Relaxed structures from a DFT study of Mo((CH3)3CN)2(CH3NCH2)(N(CH3)2) adsorbed on Mo(110) precovered with 14.3 Si per nm²

They can include metastable forms and reference structures, such as a clean host or a free molecule. Learned potentials proposed many of the starting structures, and made any amorphous part.

A slab (C12H29Mo101N4Si25), relaxed in rev-vdW-DF2 with the first 50 atoms held:
171
Lattice="13.6343 0 0 -4.5448 12.8545 0 0 0 27.5" pbc="T T F"
Mo 0 0 6
Mo 2.727 0 6
Mo 5.454 0 6
Mo 8.181 0 6
Mo 10.907 0 6
Mo -0.909 2.571 6
Mo 1.818 2.571 6
Mo 4.545 2.571 6
Mo 7.272 2.571 6
Mo 9.998 2.571 6
Mo -1.818 5.142 6
Mo 0.909 5.142 6
Mo 3.636 5.142 6
Mo 6.363 5.142 6
Mo 9.089 5.142 6
Mo -2.727 7.713 6
Mo 0 7.713 6
Mo 2.727 7.713 6
Mo 5.454 7.713 6
Mo 8.181 7.713 6
Mo -3.636 10.284 6
Mo -0.909 10.284 6
Mo 1.818 10.284 6
Mo 4.545 10.284 6
Mo 7.272 10.284 6
Mo 0.909 1.286 8.226
Mo 3.636 1.286 8.226
Mo 6.363 1.286 8.226
Mo 9.089 1.286 8.226
Mo 11.816 1.286 8.226
Mo 0 3.856 8.226
Mo 2.727 3.856 8.226
Mo 5.454 3.856 8.226
Mo 8.181 3.856 8.226
Mo 10.907 3.856 8.226
Mo -0.909 6.427 8.226
Mo 1.818 6.427 8.226
Mo 4.545 6.427 8.226
Mo 7.272 6.427 8.226
Mo 9.999 6.427 8.226
Mo -1.818 8.998 8.226
Mo 0.909 8.998 8.226
Mo 3.636 8.998 8.226
Mo 6.363 8.998 8.226
Mo 9.089 8.998 8.226
Mo -2.727 11.569 8.226
Mo 0 11.569 8.226
Mo 2.727 11.569 8.226
Mo 5.454 11.569 8.226
Mo 8.181 11.569 8.226
Mo 5.429 0.007 10.443
Mo 10.896 0.008 10.427
Mo 13.611 0.003 10.43
Mo 7.272 2.575 10.442
Mo 9.998 2.574 10.443
Mo 9.108 5.141 10.445
Mo 3.654 5.154 10.445
Mo -2.716 7.705 10.444
Mo 2.731 7.711 10.43
Mo 5.463 7.712 10.448
Mo -0.91 10.277 10.412
Mo 1.812 10.289 10.424
Mo 4.547 10.285 10.413
Mo 7.269 10.282 10.424
Mo 9.986 10.275 10.41
Mo -1.824 12.852 10.444
Mo 3.624 12.851 10.444
Mo -0.9 2.579 10.462
Mo 1.822 2.57 10.459
Mo 4.539 2.572 10.454
Mo -1.788 5.148 10.465
Mo 0.924 5.143 10.472
Mo 6.375 5.137 10.457
Mo 0.016 7.719 10.456
Mo 8.188 7.702 10.452
Mo 6.394 1.278 12.627
Mo -1.802 8.994 12.593
Mo 3.645 9.016 12.597
Mo 6.391 9.001 12.635
Mo 9.106 9.016 12.632
Mo -2.777 11.535 12.578
Mo 8.137 11.55 12.642
Mo 2.713 11.572 12.634
Mo 5.423 11.563 12.617
Mo 0.866 1.236 12.67
Mo 3.622 1.278 12.731
Mo 9.099 1.29 12.674
Mo 11.8 1.288 12.665
Mo 5.48 3.839 12.673
Mo 8.197 3.845 12.688
Mo 0.026 3.858 12.738
Mo 2.763 3.895 12.664
Mo 10.929 3.863 12.674
Mo -0.901 6.446 12.714
Mo 4.561 6.433 12.68
Mo 7.281 6.405 12.693
Mo 9.994 6.411 12.674
Mo 1.828 6.463 12.672
Mo 0.942 9.035 12.657
Mo -0.022 11.506 12.673
Si 1.877 2.523 14.514
Si 3.974 10.449 14.637
Si 0.856 12.822 14.578
Si 8.036 0.074 14.734
Si 10.697 0.137 14.739
Si 13.348 0.165 14.743
Si 4.732 2.448 14.673
Si 3.286 5.326 14.742
Si -2.612 7.68 14.702
Si 8.368 7.725 14.739
Si 2.979 7.779 14.724
Si -1.852 12.657 14.653
Si 7.291 2.612 14.758
Si 10.001 2.634 14.76
Si 12.575 2.67 14.779
Si 8.819 5.235 14.799
Si 11.546 5.24 14.804
Si 0.629 5.332 14.814
Si 6.01 5.258 14.791
Si 5.723 7.718 14.757
Si 0.263 7.76 14.754
Si -2.473 10.182 14.802
Si 6.334 10.485 14.844
Si -0.121 10.251 14.933
Si 8.754 10.386 14.897
C 2.458 2.483 16.341
N 3.96 2.276 16.422
H 2.397 10.956 16.631
H 2.209 3.464 16.781
N 0.284 10.721 16.784
H 1.939 1.696 16.9
H 1.842 9.263 16.888
Mo 4.493 0.113 17.092
H 4.209 4.246 17.22
C 1.668 10.322 17.151
C 4.516 3.213 17.445
H 5.609 3.156 17.429
H -0.465 8.84 17.484
H -1.667 10.169 17.469
H 8.483 1.54 17.583
C -0.617 9.919 17.665
H 0.488 0.238 17.793
N 6.008 0.507 17.905
H -3.645 11.397 18.118
H 7.439 2.848 18.184
H 1.809 10.44 18.232
N 3.175 0.008 18.271
H 4.14 2.925 18.436
C 7.937 1.909 18.462
H 3.713 12.029 18.468
C -3.752 12.389 18.582
H -0.373 10.148 18.712
C 6.938 0.85 18.965
H 1.683 2.119 19.084
C -2.435 12.827 19.246
H 8.662 2.134 19.26
H 9.075 12.338 19.329
C 3.193 12.442 19.344
H 2.537 11.673 19.776
C 1.96 1.384 19.852
H 5.649 2.297 19.979
H -2.033 10.811 20
H 3.947 12.714 20.098
C 6.172 1.356 20.198
H 2.9 1.702 20.325
C -2.06 11.843 20.372
H 5.432 0.61 20.521
H 1.169 1.371 20.615
H -1.079 12.095 20.798
H 6.873 1.539 21.027
H -2.814 11.898 21.171

A slab (C12H29Mo101N4Si25), relaxed in rev-vdW-DF2 with the first 50 atoms held:
171
Lattice="13.6343 0 0 -4.5448 12.8545 0 0 0 27.5" pbc="T T F"
Mo 0 0 6
Mo 2.727 0 6
Mo 5.454 0 6
Mo 8.181 0 6
Mo 10.907 0 6
Mo -0.909 2.571 6
Mo 1.818 2.571 6
Mo 4.545 2.571 6
Mo 7.272 2.571 6
Mo 9.998 2.571 6
Mo -1.818 5.142 6
Mo 0.909 5.142 6
Mo 3.636 5.142 6
Mo 6.363 5.142 6
Mo 9.089 5.142 6
Mo -2.727 7.713 6
Mo 0 7.713 6
Mo 2.727 7.713 6
Mo 5.454 7.713 6
Mo 8.181 7.713 6
Mo -3.636 10.284 6
Mo -0.909 10.284 6
Mo 1.818 10.284 6
Mo 4.545 10.284 6
Mo 7.272 10.284 6
Mo 0.909 1.286 8.226
Mo 3.636 1.286 8.226
Mo 6.363 1.286 8.226
Mo 9.089 1.286 8.226
Mo 11.816 1.286 8.226
Mo 0 3.856 8.226
Mo 2.727 3.856 8.226
Mo 5.454 3.856 8.226
Mo 8.181 3.856 8.226
Mo 10.907 3.856 8.226
Mo -0.909 6.427 8.226
Mo 1.818 6.427 8.226
Mo 4.545 6.427 8.226
Mo 7.272 6.427 8.226
Mo 9.999 6.427 8.226
Mo -1.818 8.998 8.226
Mo 0.909 8.998 8.226
Mo 3.636 8.998 8.226
Mo 6.363 8.998 8.226
Mo 9.089 8.998 8.226
Mo -2.727 11.569 8.226
Mo 0 11.569 8.226
Mo 2.727 11.569 8.226
Mo 5.454 11.569 8.226
Mo 8.181 11.569 8.226
Mo 5.457 0.003 10.444
Mo 8.183 0.001 10.433
Mo 10.907 0.003 10.426
Mo 4.551 2.598 10.44
Mo 10.003 2.567 10.438
Mo 9.087 5.139 10.414
Mo 11.812 5.142 10.411
Mo 5.457 7.696 10.45
Mo 8.178 7.711 10.439
Mo 10.899 7.72 10.426
Mo 1.811 10.28 10.436
Mo 4.549 10.277 10.412
Mo 7.27 10.273 10.427
Mo 9.993 10.281 10.437
Mo -1.834 12.852 10.431
Mo 0.003 0.014 10.451
Mo -0.898 2.56 10.464
Mo 1.824 2.574 10.488
Mo 7.258 2.57 10.47
Mo 0.915 5.144 10.455
Mo 3.633 5.143 10.473
Mo 6.356 5.132 10.452
Mo 0.019 7.72 10.456
Mo 2.737 7.696 10.45
Mo -0.915 10.298 10.455
Mo 3.667 1.295 12.554
Mo -0.005 3.877 12.632
Mo 8.213 3.871 12.618
Mo 10.92 3.89 12.631
Mo -0.978 6.427 12.594
Mo 7.262 6.421 12.622
Mo 9.954 6.417 12.627
Mo -1.814 9.005 12.637
Mo 3.678 9.004 12.588
Mo 2.733 11.527 12.644
Mo 5.44 11.556 12.609
Mo 8.163 11.574 12.608
Mo 6.386 1.264 12.659
Mo 9.088 1.278 12.655
Mo 11.755 1.272 12.68
Mo 2.717 3.901 12.741
Mo 1.771 6.403 12.749
Mo 4.529 6.387 12.711
Mo 0.917 9 12.654
Mo 6.407 9.013 12.659
Mo 9.123 9.038 12.68
Mo -2.732 11.577 12.684
Mo 0.015 11.571 12.685
Mo 0.865 1.28 12.785
Mo 5.439 3.889 12.8
Si 2.648 0.178 14.491
Si 4.653 2.226 14.561
Si 2.853 7.654 14.606
Si 7.946 0.15 14.749
Si 7.458 2.547 14.693
Si 10.127 2.545 14.734
Si 12.721 2.501 14.748
Si 1.623 2.761 14.723
Si -0.124 7.649 14.669
Si 5.499 7.638 14.697
Si 10.823 7.646 14.711
Si 8.137 7.687 14.705
Si -0.585 10.068 14.727
Si 10.467 0.032 14.777
Si 13.037 0.006 14.822
Si -0.897 5.042 14.79
Si 7.776 5.129 14.844
Si -3.046 10.14 14.842
Si 5.447 10.193 14.827
Si 7.981 10.194 14.828
Si 10.27 5.075 14.899
Si 3.021 9.985 14.903
Si 1.384 11.693 14.94
Si 5.375 5.057 15.129
Si 1.44 5.315 15.184
C 3.269 0.527 16.264
N 4.142 1.755 16.282
H -0.676 12.511 16.582
Mo 2.875 3.646 16.657
N 4.686 4.704 16.719
H 2.43 0.652 16.956
N 1.692 5.615 17.017
H 5.958 2.372 17.149
H 3.267 7.02 17.103
H 5.709 0.613 17.157
C 5.212 1.589 17.289
H 7.349 4.287 17.31
H 6.576 6.833 17.284
H 1.638 7.712 17.336
H -0.063 4.478 17.462
H -0.272 6.259 17.537
C 2.288 6.845 17.553
C 0.418 5.421 17.747
H 0.437 0.63 17.762
H 4.934 7.275 17.788
H -0.541 2.085 18.023
N 2.039 2.843 17.97
C 5.415 5.116 18
C 5.779 6.614 18.009
C 6.752 4.369 18.229
H 4.788 1.653 18.301
C 0.156 1.386 18.509
H 6.606 3.366 18.647
H 2.398 6.766 18.648
H 0.634 5.404 18.825
H 2.739 0.395 18.965
H 7.352 4.937 18.956
H 6.162 6.878 19.007
C 1.384 2.132 19.056
C 4.532 4.797 19.214
H 3.578 5.336 19.196
H 13.264 0.878 19.332
H 4.316 3.721 19.267
C 2.379 1.135 19.69
H 0.082 3.711 19.845
H 3.245 1.667 20.112
H 5.068 5.079 20.134
C 0.944 3.112 20.162
H 1.768 3.784 20.442
H 1.876 0.596 20.506
H 0.647 2.538 21.052

A slab (Mo100Si25), relaxed in rev-vdW-DF2 with the first 50 atoms held:
125
Lattice="13.6343 0 0 -4.5448 12.8545 0 0 0 27.5" pbc="T T F"
Mo 0 0 6
Mo 2.727 0 6
Mo 5.454 0 6
Mo 8.181 0 6
Mo 10.907 0 6
Mo -0.909 2.571 6
Mo 1.818 2.571 6
Mo 4.545 2.571 6
Mo 7.272 2.571 6
Mo 9.998 2.571 6
Mo -1.818 5.142 6
Mo 0.909 5.142 6
Mo 3.636 5.142 6
Mo 6.363 5.142 6
Mo 9.089 5.142 6
Mo -2.727 7.713 6
Mo 0 7.713 6
Mo 2.727 7.713 6
Mo 5.454 7.713 6
Mo 8.181 7.713 6
Mo -3.636 10.284 6
Mo -0.909 10.284 6
Mo 1.818 10.284 6
Mo 4.545 10.284 6
Mo 7.272 10.284 6
Mo 0.909 1.286 8.226
Mo 3.636 1.286 8.226
Mo 6.363 1.286 8.226
Mo 9.089 1.286 8.226
Mo 11.816 1.286 8.226
Mo 0 3.856 8.226
Mo 2.727 3.856 8.226
Mo 5.454 3.856 8.226
Mo 8.181 3.856 8.226
Mo 10.907 3.856 8.226
Mo -0.909 6.427 8.226
Mo 1.818 6.427 8.226
Mo 4.545 6.427 8.226
Mo 7.272 6.427 8.226
Mo 9.999 6.427 8.226
Mo -1.818 8.998 8.226
Mo 0.909 8.998 8.226
Mo 3.636 8.998 8.226
Mo 6.363 8.998 8.226
Mo 9.089 8.998 8.226
Mo -2.727 11.569 8.226
Mo 0 11.569 8.226
Mo 2.727 11.569 8.226
Mo 5.454 11.569 8.226
Mo 8.181 11.569 8.226
Mo -0.893 2.564 10.436
Mo 4.566 2.559 10.428
Mo 7.294 2.563 10.443
Mo 10.017 2.567 10.44
Mo 0.908 5.144 10.412
Mo 3.636 5.142 10.404
Mo 6.363 5.141 10.412
Mo 9.091 5.141 10.42
Mo 11.814 5.143 10.42
Mo -0.022 7.72 10.443
Mo 2.706 7.724 10.43
Mo 8.164 7.719 10.437
Mo 10.888 7.717 10.441
Mo 0.02 0.007 10.47
Mo 2.738 0.006 10.466
Mo 5.471 -0.001 10.453
Mo 1.836 2.57 10.451
Mo 5.435 7.714 10.451
Mo -0.923 10.291 10.454
Mo 1.801 10.284 10.453
Mo 4.534 10.278 10.466
Mo 7.252 10.277 10.47
Mo 9.989 10.293 10.456
Mo 3.65 12.847 10.453
Mo 6.372 12.845 10.455
Mo 0.046 3.878 12.617
Mo 2.772 3.858 12.603
Mo 5.474 3.871 12.588
Mo 8.221 3.863 12.624
Mo 10.946 3.874 12.63
Mo -0.951 6.42 12.622
Mo 1.798 6.412 12.592
Mo 4.499 6.425 12.605
Mo 7.226 6.405 12.618
Mo 9.958 6.41 12.632
Mo 0.952 1.317 12.731
Mo 3.692 1.297 12.669
Mo 6.416 1.295 12.678
Mo 9.143 1.287 12.678
Mo 11.847 1.288 12.658
Mo -1.871 8.997 12.68
Mo 0.858 8.988 12.68
Mo 3.581 8.988 12.669
Mo 6.32 8.967 12.732
Mo 9.059 8.996 12.659
Mo -2.724 11.579 12.696
Mo 0.001 11.569 12.688
Mo 2.725 11.569 12.688
Mo 5.451 11.562 12.696
Mo 8.181 11.569 12.697
Si -0.673 2.491 14.701
Si 4.993 2.546 14.732
Si 10.348 2.476 14.749
Si 1.655 4.912 14.678
Si 5.62 5.36 14.678
Si 2.294 7.732 14.734
Si 7.947 7.792 14.703
Si 10.565 7.804 14.75
Si 5.492 0 14.769
Si 8.177 0.01 14.769
Si 2.471 2.481 14.829
Si 7.708 2.496 14.767
Si -0.425 7.78 14.764
Si 4.819 7.797 14.827
Si -0.896 10.268 14.771
Si 1.792 10.274 14.771
Si 4.457 10.329 14.777
Si 7.228 10.286 14.794
Si 9.931 10.325 14.77
Si -1.721 12.804 14.777
Si 6.443 12.809 14.771
Si -4.492 12.85 14.794
Si -0.726 5.01 14.866
Si 10.456 5.143 14.884
Si 8.002 5.275 14.867
